Relaxed point defects in Ta3Si (P42/n)

Each is one defect in a periodic cell, named by the atoms that it adds and removes. Nearby atoms may have rearranged, and its site needn't be the most stable one. Unless it was free, the lattice is the bulk crystal's, which may come from another functional.

Cu in place of one Si atom (CuSi15Ta48), relaxed in r2SCAN:
64
Lattice="0 0 10.3873 0 -10.1682 -5.1936 10.1682 0 5.1936" pbc="T T T"
Ta 2.77 -9.104 -2.741
Cu 0.5 -7.953 -2.436
Ta 5.45 -9.522 -1.218
Si 2.852 -9.706 -0.171
Si 2.216 -5.551 -0.175
Ta 1.039 -7.828 0.118
Ta 4.022 -7.43 0.141
Ta 3.41 -3.567 1.131
Ta 0.363 -4.445 1.218
Ta 1.665 -1.504 1.152
Ta 9.501 -9.796 1.384
Ta 5.723 -5.454 1.374
Ta 6.6 -8.5 1.472
Ta 8.656 -6.763 1.491
Si 5.54 -2.861 2.432
Ta 2.739 -9.11 2.471
Ta 2.346 -6.142 2.472
Ta 7.818 -4.022 2.727
Si 0.459 -7.939 2.757
Si 4.626 -7.309 2.769
Ta 1.522 -3.418 3.725
Ta 3.573 -1.668 3.727
Ta 4.442 -4.716 3.821
Ta 0.655 -0.395 3.815
Ta 5.449 -9.528 3.972
Ta 8.518 -8.64 4.047
Ta 9.792 -5.726 3.963
Ta 6.763 -6.605 4.058
Si 2.855 -9.721 5.027
Si 2.215 -5.542 5.03
Ta 6.14 -2.732 5.063
Ta 9.107 -2.341 5.063
Ta 1.059 -7.837 5.323
Ta 4.015 -7.436 5.331
Si 7.942 -4.621 5.356
Si 7.307 -0.452 5.353
Ta 3.411 -3.562 6.327
Ta 1.669 -1.516 6.322
Ta 0.364 -4.443 6.423
Ta 4.71 -0.643 6.417
Ta 9.532 -9.798 6.562
Ta 8.652 -6.752 6.649
Ta 5.729 -5.451 6.565
Ta 6.595 -8.495 6.658
Ta 2.357 -6.134 7.644
Si 5.541 -2.857 7.627
Si 9.704 -2.235 7.627
Ta 7.813 -4.027 7.926
Ta 7.431 -1.056 7.921
Si 4.632 -7.297 7.967
Ta 1.521 -3.416 8.922
Ta 3.566 -1.672 8.919
Ta 4.439 -4.711 9.016
Ta 0.637 -0.367 9.014
Ta 9.805 -5.727 9.168
Ta 8.507 -8.644 9.261
Ta 6.758 -6.597 9.259
Ta 6.145 -2.739 10.258
Ta 9.103 -2.347 10.256
Si 7.316 -0.449 10.546
Si 7.946 -4.633 10.558
Ta 4.715 -0.647 11.61
Si 9.709 -2.226 12.822
Ta 7.425 -1.057 13.108
